Relaxed structures: I4/mcm Cr5B3(112) on Fm-3m TaN(100)

2 cells of Cr5B3(112) on 10 of TaN(100), with [11-1] along [011]; the film is strained by +1.5% and −0.4% in the plane and −0.1% along its normal. The learned potential PET-MAD placed the film on the substrate, for up to three pairs of terminations. DFT then relaxed up to 6 Å on each side of the interface, with the rest of the substrate held and the rest of the film rigid, and the same atoms of each slab alone.

The interface (48 B, 80 Cr, 60 N and 60 Ta atoms), relaxed in r2SCAN+rVV10:
248
Lattice="6.2063 0 0 0 15.5158 0 0 0 38.4" pbc="T T F"
N 2.826 3.003 6.844
N 5.929 3.003 6.844
N 2.826 6.106 6.844
N 5.929 6.106 6.844
N 2.826 9.209 6.844
N 5.929 9.209 6.844
N 2.826 12.312 6.844
N 5.929 12.312 6.844
N 2.826 15.415 6.844
N 5.929 15.415 6.844
Ta 1.272 1.448 7.205
Ta 4.376 1.448 7.205
Ta 1.272 4.551 7.205
Ta 4.376 4.551 7.205
Ta 1.272 7.654 7.205
Ta 4.376 7.654 7.205
Ta 1.272 10.757 7.205
Ta 4.376 10.757 7.205
Ta 1.272 13.86 7.205
Ta 4.376 13.86 7.205
Ta 2.865 3.025 9.131
Ta 5.969 3.025 9.131
Ta 2.865 6.128 9.131
Ta 5.969 6.128 9.131
Ta 2.865 9.231 9.131
Ta 5.969 9.231 9.131
Ta 2.865 12.334 9.131
Ta 5.969 12.334 9.131
Ta 2.865 15.437 9.131
Ta 5.969 15.437 9.131
N 1.314 1.476 9.382
N 4.418 1.476 9.382
N 1.314 4.58 9.382
N 4.418 4.58 9.382
N 1.314 7.683 9.382
N 4.418 7.683 9.382
N 1.314 10.786 9.382
N 4.418 10.786 9.382
N 1.314 13.889 9.382
N 4.418 13.889 9.382
N 2.802 3.011 11.385
N 5.905 3.011 11.385
N 2.802 6.114 11.385
N 5.905 6.114 11.385
N 2.802 9.217 11.385
N 5.905 9.217 11.385
N 2.802 12.32 11.385
N 5.905 12.32 11.385
N 2.802 15.423 11.385
N 5.905 15.423 11.385
Ta 1.259 1.462 11.597
Ta 4.362 1.462 11.597
Ta 1.259 4.565 11.597
Ta 4.362 4.565 11.597
Ta 1.259 7.668 11.597
Ta 4.362 7.668 11.597
Ta 1.259 10.771 11.597
Ta 4.362 10.771 11.597
Ta 1.259 13.874 11.597
Ta 4.362 13.874 11.597
Ta 6.135 0.02 13.624
Ta 2.922 3.059 13.63
Ta 5.902 3.097 13.611
Ta 2.873 6.091 13.629
Ta 5.852 6.083 13.617
Ta 2.651 9.121 13.646
Ta 6.042 9.154 13.632
Ta 3.034 12.346 13.607
Ta 5.767 12.282 13.645
N 4.323 10.542 13.702
N 1.316 10.922 13.675
N 1.267 13.726 13.679
N 4.477 14.093 13.723
Ta 2.75 15.482 13.69
N 4.427 1.442 13.848
N 1.33 1.646 13.903
N 1.299 4.582 13.897
N 1.246 7.504 13.922
N 4.363 7.714 13.873
N 4.374 4.582 13.953
N 5.918 3.074 15.724
N 5.895 6.063 15.727
N 2.89 3.049 15.789
N 2.864 6.128 15.79
Ta 1.147 10.764 15.788
Ta 4.507 10.841 15.816
N 2.84 12.205 15.774
N 5.962 12.453 15.769
Ta 1.437 13.886 15.816
N 2.866 0.112 15.889
N 5.903 9.128 15.909
N 2.809 9.207 15.899
Ta 4.283 13.851 15.868
N 5.983 15.454 15.876
Ta 1.241 1.621 16.193
Ta 1.204 7.545 16.193
Ta 4.43 7.53 16.245
Ta 4.447 1.614 16.26
Ta 1.301 4.58 16.285
Ta 4.407 4.574 16.424
N 1.207 10.966 17.872
N 4.526 10.955 17.942
N 1.222 13.694 17.888
N 2.714 4.585 17.989
N 6.028 4.582 18.021
N 4.537 13.712 17.957
Ta 2.853 9.631 18.124
Ta 2.865 15.054 18.085
Ta 5.922 0.146 18.21
N 1.556 1.123 18.206
N 1.553 8.05 18.204
Ta 5.917 9.035 18.228
N 4.097 1.183 18.281
N 4.092 7.995 18.262
Ta 5.991 12.344 18.64
Ta 1.32 3.062 18.759
Ta 1.317 6.11 18.755
Ta 2.836 12.344 18.848
Ta 4.61 3.09 19.006
Ta 4.603 6.083 19
Cr 1.619 0.709 20.184
B 5.983 1.634 20.187
B 5.976 7.529 20.188
Cr 1.614 8.455 20.189
Cr 4.068 0.693 20.293
Cr 4.061 8.471 20.291
B 2.841 10.367 20.34
B 2.846 14.316 20.341
B 5.965 15.289 20.338
B 5.962 9.383 20.358
B 2.801 2.571 20.474
B 2.801 6.594 20.471
B 5.239 4.582 20.899
B 5.313 12.337 20.876
Cr 0.808 11.07 21.125
Cr 0.81 13.607 21.121
Cr 0.722 3.274 21.189
Cr 0.722 5.891 21.186
Cr 3.147 4.581 21.297
Cr 3.184 12.343 21.336
Cr 4.689 2.631 21.696
Cr 4.687 6.53 21.701
Cr 4.714 10.415 21.694
Cr 4.715 14.263 21.687
Cr 0.009 0.706 22.168
Cr 0 8.45 22.176
Cr 2.395 2.012 22.435
Cr 2.395 7.145 22.438
Cr 2.441 9.795 22.362
Cr 2.443 14.886 22.363
B 4.105 0.696 22.523
B 4.1 8.464 22.525
Cr 5.476 12.338 23.035
Cr 5.441 4.579 23.1
B 0.429 2.647 23.248
B 3.522 3.676 23.215
B 3.522 5.482 23.216
B 0.427 6.512 23.247
B 0.451 10.416 23.222
B 3.559 11.426 23.24
B 3.558 13.253 23.239
B 0.453 14.258 23.22
Cr 1.586 4.581 23.415
Cr 1.629 12.337 23.397
B 3.01 0.688 23.962
B 3.008 8.472 23.963
Cr 4.673 2.042 24.1
Cr 4.671 7.117 24.102
Cr 4.69 9.804 24.087
Cr 4.692 14.873 24.086
Cr 0.884 0.689 24.352
Cr 0.882 8.469 24.354
Cr 2.378 10.4 24.747
Cr 2.379 14.276 24.747
Cr 2.38 2.636 24.762
Cr 2.381 6.523 24.764
Cr 3.882 4.579 25.155
Cr 3.882 12.337 25.155
Cr 0.084 3.247 25.373
Cr 0.081 5.911 25.371
Cr 0.084 11.005 25.373
Cr 0.081 13.669 25.371
B 1.763 4.58 25.54
B 1.763 12.337 25.54
Cr 3.148 0.701 26.101
Cr 3.148 8.458 26.101
B 1.212 1.612 26.251
B 4.315 2.641 26.252
B 4.314 6.519 26.251
B 1.212 7.548 26.251
B 1.212 9.37 26.251
B 4.315 10.399 26.252
B 4.314 14.277 26.251
B 1.212 15.305 26.251
Cr 5.481 0.701 26.402
Cr 5.481 8.459 26.402
B 0.665 4.58 26.939
B 0.665 12.338 26.939
Cr 2.351 3.247 27.116
Cr 2.351 5.911 27.116
Cr 2.351 11.005 27.116
Cr 2.351 13.669 27.116
Cr 4.758 4.58 27.332
Cr 4.758 12.338 27.332
Cr 0.051 2.634 27.75
Cr 0.051 6.528 27.748
Cr 0.051 10.392 27.75
Cr 0.051 14.286 27.748
Cr 1.588 0.701 28.178
Cr 1.588 8.459 28.178
Cr 3.956 2.014 28.406
Cr 3.957 7.147 28.406
Cr 3.956 9.771 28.406
Cr 3.957 14.905 28.406
B 5.635 0.702 28.569
B 5.635 8.46 28.569
Cr 0.827 4.581 29.048
Cr 0.827 12.339 29.048
B 1.991 2.653 29.218
B 5.107 3.662 29.235
B 5.106 5.498 29.235
B 1.991 6.505 29.22
B 1.991 10.411 29.218
B 5.107 11.42 29.235
B 5.106 13.256 29.235
B 1.991 14.263 29.22
Cr 3.19 4.579 29.381
Cr 3.19 12.337 29.381
B 4.585 0.702 30.13
Cr 0.054 2.075 30.081
Cr 0.054 7.085 30.078
B 4.585 8.46 30.13
Cr 0.054 9.833 30.081
Cr 0.054 14.843 30.078
Cr 2.394 0.699 30.297
Cr 2.394 8.457 30.297
Cr 3.82 2.686 30.698
Cr 3.815 6.475 30.696
Cr 3.82 10.444 30.698
Cr 3.815 14.233 30.696
Cr 5.53 4.583 31.06
Cr 5.53 12.341 31.06
Cr 1.604 3.402 31.193
Cr 1.603 5.753 31.193
Cr 1.604 11.16 31.193
Cr 1.603 13.511 31.193
B 3.391 4.579 31.555
B 3.391 12.337 31.555

The strained slab of I4/mcm Cr5B3(112) alone (48 B and 80 Cr atoms), relaxed in r2SCAN+rVV10:
128
Lattice="6.2063 0 0 0 15.5158 0 0 0 25.6" pbc="T T F"
B 5.877 1.548 7.107
B 5.877 7.602 7.107
B 5.877 9.306 7.107
B 5.877 15.36 7.107
Cr 1.574 0.696 7.278
Cr 1.574 8.454 7.278
B 2.754 2.545 7.358
B 2.754 6.604 7.358
B 2.754 10.303 7.358
B 2.754 14.362 7.358
Cr 3.937 0.696 7.458
Cr 3.937 8.454 7.458
B 5.344 4.575 7.829
B 5.344 12.333 7.829
Cr 0.773 3.212 8.006
Cr 0.773 5.937 8.006
Cr 0.773 10.97 8.006
Cr 0.773 13.695 8.006
Cr 3.124 4.575 8.23
Cr 3.124 12.333 8.23
Cr 4.669 2.666 8.452
Cr 4.669 6.484 8.452
Cr 4.669 10.423 8.452
Cr 4.669 14.242 8.452
Cr 0.021 0.696 9.089
Cr 0.021 8.454 9.089
Cr 2.39 2.002 9.354
Cr 2.39 7.147 9.354
Cr 2.39 9.76 9.354
Cr 2.39 14.905 9.354
B 4.114 0.696 9.473
B 4.114 8.454 9.473
Cr 5.494 4.575 9.992
Cr 5.494 12.333 9.992
B 0.427 2.645 10.134
B 3.561 3.662 10.107
B 3.561 5.488 10.107
B 0.427 6.504 10.133
B 0.427 10.403 10.134
B 3.561 11.419 10.107
B 3.561 13.246 10.107
B 0.427 14.262 10.133
Cr 1.609 4.575 10.271
Cr 1.609 12.333 10.271
B 3.017 0.696 10.886
B 3.017 8.454 10.886
Cr 4.687 2.049 10.989
Cr 4.687 7.101 10.989
Cr 4.687 9.806 10.989
Cr 4.687 14.859 10.989
Cr 0.878 0.696 11.256
Cr 0.878 8.454 11.256
Cr 2.379 2.645 11.652
Cr 2.378 6.504 11.652
Cr 2.379 10.403 11.652
Cr 2.378 14.262 11.652
Cr 3.887 4.574 12.054
Cr 3.887 12.332 12.054
Cr 0.089 3.242 12.272
Cr 0.086 5.906 12.27
Cr 0.089 11 12.272
Cr 0.086 13.664 12.27
B 1.768 4.575 12.439
B 1.768 12.333 12.439
Cr 3.153 0.696 13
Cr 3.153 8.454 13
B 1.217 1.607 13.15
B 4.32 2.636 13.151
B 4.319 6.514 13.15
B 1.217 7.543 13.15
B 1.217 9.365 13.15
B 4.32 10.394 13.151
B 4.319 14.272 13.15
B 1.217 15.3 13.15
Cr 5.486 0.696 13.301
Cr 5.486 8.454 13.301
B 0.67 4.575 13.838
B 0.67 12.333 13.838
Cr 2.356 3.242 14.015
Cr 2.356 5.906 14.015
Cr 2.356 11 14.015
Cr 2.356 13.664 14.015
Cr 4.763 4.575 14.231
Cr 4.763 12.333 14.231
Cr 0.056 2.629 14.648
Cr 0.056 6.523 14.647
Cr 0.056 10.387 14.648
Cr 0.056 14.281 14.647
Cr 1.593 0.696 15.077
Cr 1.593 8.454 15.077
Cr 3.961 2.009 15.305
Cr 3.962 7.142 15.305
Cr 3.961 9.767 15.305
Cr 3.962 14.9 15.305
B 5.64 0.697 15.468
B 5.64 8.455 15.468
Cr 0.832 4.576 15.947
Cr 0.832 12.334 15.947
B 1.996 2.648 16.117
B 5.112 3.657 16.134
B 5.111 5.493 16.134
B 1.996 6.5 16.118
B 1.996 10.406 16.117
B 5.112 11.415 16.134
B 5.111 13.251 16.134
B 1.996 14.258 16.118
Cr 3.195 4.574 16.28
Cr 3.195 12.332 16.28
B 4.59 0.697 17.029
Cr 0.059 2.07 16.98
Cr 0.059 7.08 16.977
B 4.59 8.455 17.029
Cr 0.059 9.828 16.98
Cr 0.059 14.838 16.977
Cr 2.398 0.694 17.196
Cr 2.398 8.452 17.196
Cr 3.825 2.681 17.597
Cr 3.82 6.47 17.595
Cr 3.825 10.439 17.597
Cr 3.82 14.228 17.595
Cr 5.535 4.578 17.959
Cr 5.535 12.336 17.959
Cr 1.609 3.398 18.092
Cr 1.608 5.748 18.092
Cr 1.609 11.155 18.092
Cr 1.608 13.506 18.092
B 3.396 4.574 18.454
B 3.396 12.332 18.454

The interface (48 B, 80 Cr, 60 N and 60 Ta atoms), relaxed in r2SCAN+rVV10:
248
Lattice="6.2063 0 0 0 15.5158 0 0 0 38.4" pbc="T T F"
N 2.826 3.003 7.03
N 5.929 3.003 7.03
N 2.826 6.106 7.03
N 5.929 6.106 7.03
N 2.826 9.209 7.03
N 5.929 9.209 7.03
N 2.826 12.312 7.03
N 5.929 12.312 7.03
N 2.826 15.415 7.03
N 5.929 15.415 7.03
Ta 1.272 1.448 7.391
Ta 4.376 1.448 7.391
Ta 1.272 4.551 7.391
Ta 4.376 4.551 7.391
Ta 1.272 7.654 7.391
Ta 4.376 7.654 7.391
Ta 1.272 10.757 7.391
Ta 4.376 10.757 7.391
Ta 1.272 13.86 7.391
Ta 4.376 13.86 7.391
Ta 2.865 3.025 9.316
Ta 5.969 3.025 9.316
Ta 2.865 6.128 9.316
Ta 5.969 6.128 9.316
Ta 2.865 9.231 9.316
Ta 5.969 9.231 9.316
Ta 2.865 12.334 9.316
Ta 5.969 12.334 9.316
Ta 2.865 15.437 9.316
Ta 5.969 15.437 9.316
N 1.314 1.476 9.568
N 4.418 1.476 9.568
N 1.314 4.58 9.568
N 4.418 4.58 9.568
N 1.314 7.683 9.568
N 4.418 7.683 9.568
N 1.314 10.786 9.568
N 4.418 10.786 9.568
N 1.314 13.889 9.568
N 4.418 13.889 9.568
N 2.802 3.011 11.571
N 5.905 3.011 11.571
N 2.802 6.114 11.571
N 5.905 6.114 11.571
N 2.802 9.217 11.571
N 5.905 9.217 11.571
N 2.802 12.32 11.571
N 5.905 12.32 11.571
N 2.802 15.423 11.571
N 5.905 15.423 11.571
Ta 1.259 1.462 11.783
Ta 4.362 1.462 11.783
Ta 1.259 4.565 11.783
Ta 4.362 4.565 11.783
Ta 1.259 7.668 11.783
Ta 4.362 7.668 11.783
Ta 1.259 10.771 11.783
Ta 4.362 10.771 11.783
Ta 1.259 13.874 11.783
Ta 4.362 13.874 11.783
Ta 5.864 0.022 13.831
Ta 6.051 2.936 13.814
Ta 2.621 3.051 13.827
Ta 2.928 6.189 13.812
Ta 5.716 6.188 13.822
Ta 2.813 9.178 13.81
Ta 6.08 9.325 13.778
Ta 6.078 12.15 13.814
Ta 2.928 12.415 13.799
Ta 2.993 15.316 13.821
N 4.271 1.616 13.91
N 4.387 4.402 13.859
N 1.186 4.764 13.912
N 4.637 13.767 13.886
N 1.233 13.94 13.918
N 1.401 1.266 13.95
N 1.248 7.611 14.023
N 4.387 10.755 14.02
N 4.424 7.854 14.077
N 1.484 10.784 14.083
N 2.857 0.005 16.027
N 2.841 2.933 16.023
N 5.896 3.169 16.017
Ta 1.363 4.572 16.047
Ta 4.175 4.609 15.973
N 5.852 6.091 15.994
N 6.076 9.271 15.972
N 2.96 12.247 16.036
N 5.943 12.34 15.998
Ta 4.279 13.918 15.992
Ta 4.535 1.445 16.058
Ta 1.214 1.513 16.126
N 2.863 6.276 16.077
N 2.812 9.213 16.099
Ta 1.447 13.856 16.052
N 5.999 15.31 16.052
Ta 1.226 7.63 16.314
Ta 4.45 10.644 16.336
Ta 1.352 10.845 16.349
Ta 4.466 7.839 16.369
N 4.353 4.483 18.005
N 4.397 13.947 18.019
N 1.53 1.443 18.186
N 4.34 1.458 18.183
N 1.377 4.393 18.201
Ta 6.005 6.043 18.201
Ta 6.069 12.395 18.205
N 1.393 14.048 18.197
Ta 5.986 2.884 18.318
Ta 2.76 6.144 18.349
Ta 2.823 12.255 18.335
Ta 5.984 0.043 18.364
N 1.357 7.776 18.446
N 4.353 7.695 18.473
N 1.353 10.639 18.467
N 4.417 10.738 18.461
Ta 3.001 3.005 18.843
Ta 6.013 9.191 18.787
Ta 3.01 15.418 18.841
Ta 2.703 9.21 19.427
Cr 1.108 4.306 20.216
Cr 1.118 14.117 20.23
B 5.616 5.441 20.294
Cr 1.067 6.892 20.326
Cr 1.082 11.54 20.323
B 5.617 12.987 20.293
Cr 4.714 7.292 20.354
Cr 4.734 11.13 20.351
Cr 3.503 5.279 20.628
Cr 3.493 13.136 20.632
Cr 5.151 3.409 20.861
Cr 5.146 15.016 20.863
Cr 0.331 1.452 21.121
Cr 0.343 9.208 21.321
B 4.428 1.454 21.442
B 4.389 9.213 21.402
Cr 2.803 0.06 21.473
Cr 2.802 2.85 21.468
Cr 2.691 7.883 21.61
Cr 2.693 10.541 21.612
B 0.805 3.417 22.267
Cr 5.844 5.425 22.277
Cr 5.839 12.996 22.276
B 0.802 15.007 22.273
B 3.946 4.414 22.414
B 3.935 6.299 22.354
B 3.937 12.123 22.354
B 3.945 14.008 22.415
Cr 1.984 5.345 22.547
B 0.818 7.285 22.462
B 0.815 11.136 22.458
Cr 1.982 13.078 22.545
B 3.374 1.456 22.996
Cr 5.048 7.9 23.149
B 3.381 9.211 23.062
Cr 5.066 0.151 23.2
Cr 5.068 2.758 23.195
Cr 5.049 10.523 23.155
Cr 1.242 1.456 23.406
Cr 1.24 9.212 23.486
Cr 2.755 3.378 23.853
Cr 2.767 7.27 23.893
Cr 2.767 11.153 23.893
Cr 2.754 15.047 23.853
Cr 4.239 5.344 24.292
Cr 4.237 13.079 24.292
Cr 0.455 3.99 24.479
Cr 0.448 6.668 24.507
Cr 0.449 11.755 24.506
Cr 0.455 14.433 24.48
B 2.129 5.326 24.667
B 2.129 13.097 24.668
Cr 3.512 1.454 25.179
Cr 3.529 9.211 25.219
B 1.58 0.542 25.365
B 1.58 2.365 25.365
B 4.682 3.393 25.366
B 4.682 7.272 25.365
B 1.58 8.3 25.365
B 1.58 10.123 25.365
B 4.682 11.151 25.366
B 4.682 15.03 25.365
Cr 5.849 1.454 25.516
Cr 5.849 9.211 25.516
B 1.026 5.332 26.077
B 1.026 13.09 26.077
Cr 2.708 4.002 26.245
Cr 2.709 6.663 26.245
Cr 2.708 11.76 26.245
Cr 2.709 14.42 26.245
Cr 5.115 5.332 26.462
Cr 5.115 13.09 26.462
Cr 0.413 3.403 26.853
Cr 0.413 7.264 26.852
Cr 0.413 11.161 26.853
Cr 0.413 15.022 26.852
Cr 1.942 1.455 27.26
Cr 1.942 9.213 27.26
Cr 4.324 0.095 27.512
Cr 4.322 2.811 27.511
Cr 4.324 7.853 27.512
Cr 4.322 10.569 27.511
B 5.995 1.454 27.618
B 5.995 9.212 27.618
Cr 1.212 5.333 28.238
Cr 1.212 13.091 28.238
B 2.385 3.405 28.386
B 5.459 4.418 28.399
B 5.459 6.245 28.399
B 2.386 7.261 28.386
B 2.385 11.163 28.386
B 5.459 12.176 28.399
B 5.459 14.003 28.399
B 2.386 15.019 28.386
Cr 3.524 5.332 28.512
Cr 3.524 13.09 28.512
B 4.905 1.453 29.036
B 4.905 9.211 29.036
Cr 0.435 0.145 29.14
Cr 0.435 2.76 29.141
Cr 0.435 7.903 29.14
Cr 0.435 10.517 29.141
Cr 2.795 1.454 29.392
Cr 2.795 9.212 29.392
Cr 4.339 3.432 30.046
Cr 4.339 7.236 30.049
Cr 4.339 11.19 30.046
Cr 4.339 14.994 30.049
Cr 5.912 5.335 30.301
Cr 5.912 13.093 30.301
Cr 2.039 3.964 30.534
Cr 2.039 6.703 30.532
Cr 2.039 11.722 30.534
Cr 2.039 14.461 30.532
B 3.661 5.333 30.66
B 3.661 13.091 30.66
Cr 5.09 1.455 31.076
B 0.053 3.297 31.13
B 0.053 7.376 31.132
Cr 5.09 9.213 31.076
B 0.053 11.055 31.13
B 0.053 15.134 31.132
Cr 1.217 1.456 31.268
Cr 1.217 9.214 31.268
B 3.125 0.616 31.367
B 3.125 2.297 31.367
B 3.125 8.373 31.367
B 3.125 10.055 31.367

The strained slab of I4/mcm Cr5B3(112) alone (48 B and 80 Cr atoms), relaxed in r2SCAN+rVV10:
128
Lattice="6.2063 0 0 0 15.5158 0 0 0 25.6" pbc="T T F"
B 5.685 5.353 7.113
B 5.685 13.111 7.113
Cr 1.262 4.192 7.498
Cr 1.264 6.513 7.498
Cr 1.262 11.95 7.498
Cr 1.264 14.27 7.498
Cr 3.541 5.354 7.602
Cr 3.542 13.112 7.602
Cr 5.225 3.443 7.976
Cr 5.224 7.263 7.977
Cr 5.225 11.201 7.976
Cr 5.224 15.021 7.977
Cr 0.456 1.473 8.397
Cr 0.456 9.231 8.397
B 4.485 1.474 8.49
B 4.485 9.232 8.49
Cr 2.821 0.123 8.617
Cr 2.821 2.825 8.617
Cr 2.821 7.881 8.617
Cr 2.821 10.583 8.617
Cr 5.89 5.353 9.323
Cr 5.89 13.111 9.323
B 3.974 4.434 9.427
B 3.974 6.272 9.428
B 3.974 12.192 9.427
B 3.974 14.03 9.428
B 0.865 3.421 9.46
B 0.865 7.284 9.46
B 0.865 11.179 9.46
B 0.866 15.042 9.46
Cr 2.037 5.353 9.629
Cr 2.037 13.111 9.63
B 3.432 1.474 10.118
B 3.432 9.232 10.118
Cr 5.109 0.158 10.287
Cr 5.108 2.791 10.287
Cr 5.109 7.916 10.287
Cr 5.108 10.548 10.287
Cr 1.291 1.474 10.534
Cr 1.291 9.232 10.534
Cr 2.823 3.412 10.952
Cr 2.823 7.294 10.952
Cr 2.823 11.17 10.952
Cr 2.823 15.052 10.952
Cr 4.307 5.353 11.358
Cr 4.307 13.111 11.358
Cr 0.508 4.023 11.579
Cr 0.508 6.684 11.579
Cr 0.508 11.78 11.579
Cr 0.508 14.441 11.579
B 2.191 5.353 11.754
B 2.191 13.111 11.754
Cr 3.571 1.474 12.291
Cr 3.571 9.232 12.291
B 1.641 0.563 12.453
B 1.641 2.385 12.453
B 4.744 3.414 12.453
B 4.743 7.292 12.453
B 1.641 8.321 12.453
B 1.641 10.143 12.453
B 4.744 11.172 12.453
B 4.743 15.05 12.453
Cr 5.91 1.474 12.604
Cr 5.91 9.232 12.604
B 1.088 5.353 13.165
B 1.088 13.111 13.165
Cr 2.769 4.022 13.332
Cr 2.77 6.683 13.333
Cr 2.769 11.78 13.332
Cr 2.77 14.441 13.333
Cr 5.176 5.353 13.55
Cr 5.176 13.111 13.55
Cr 0.474 3.423 13.941
Cr 0.474 7.285 13.939
Cr 0.474 11.181 13.941
Cr 0.474 15.042 13.939
Cr 2.003 1.475 14.348
Cr 2.003 9.233 14.348
Cr 4.386 0.116 14.599
Cr 4.384 2.831 14.598
Cr 4.386 7.874 14.599
Cr 4.384 10.589 14.598
B 6.056 1.474 14.706
B 6.056 9.232 14.706
Cr 1.273 5.353 15.325
Cr 1.273 13.111 15.325
B 2.447 3.425 15.473
B 5.521 4.439 15.486
B 5.52 6.266 15.487
B 2.447 7.281 15.474
B 2.447 11.183 15.473
B 5.521 12.197 15.486
B 5.52 14.024 15.487
B 2.447 15.039 15.474
Cr 3.585 5.353 15.6
Cr 3.585 13.111 15.6
B 4.966 1.474 16.124
B 4.966 9.232 16.124
Cr 0.497 0.166 16.227
Cr 0.497 2.78 16.228
Cr 0.497 7.924 16.227
Cr 0.497 10.538 16.228
Cr 2.856 1.475 16.479
Cr 2.856 9.232 16.479
Cr 4.401 3.453 17.134
Cr 4.4 7.257 17.136
Cr 4.401 11.21 17.134
Cr 4.4 15.014 17.136
Cr 5.973 5.355 17.389
Cr 5.973 13.113 17.389
Cr 2.101 3.984 17.621
Cr 2.1 6.723 17.62
Cr 2.101 11.742 17.621
Cr 2.1 14.481 17.62
B 3.722 5.354 17.747
B 3.722 13.112 17.747
Cr 5.151 1.475 18.163
B 0.115 3.317 18.218
B 0.114 7.396 18.22
Cr 5.151 9.233 18.163
B 0.115 11.075 18.218
B 0.114 15.154 18.22
Cr 1.278 1.477 18.356
Cr 1.278 9.235 18.356
B 3.187 0.636 18.454
B 3.187 2.318 18.455
B 3.187 8.394 18.454
B 3.187 10.076 18.455
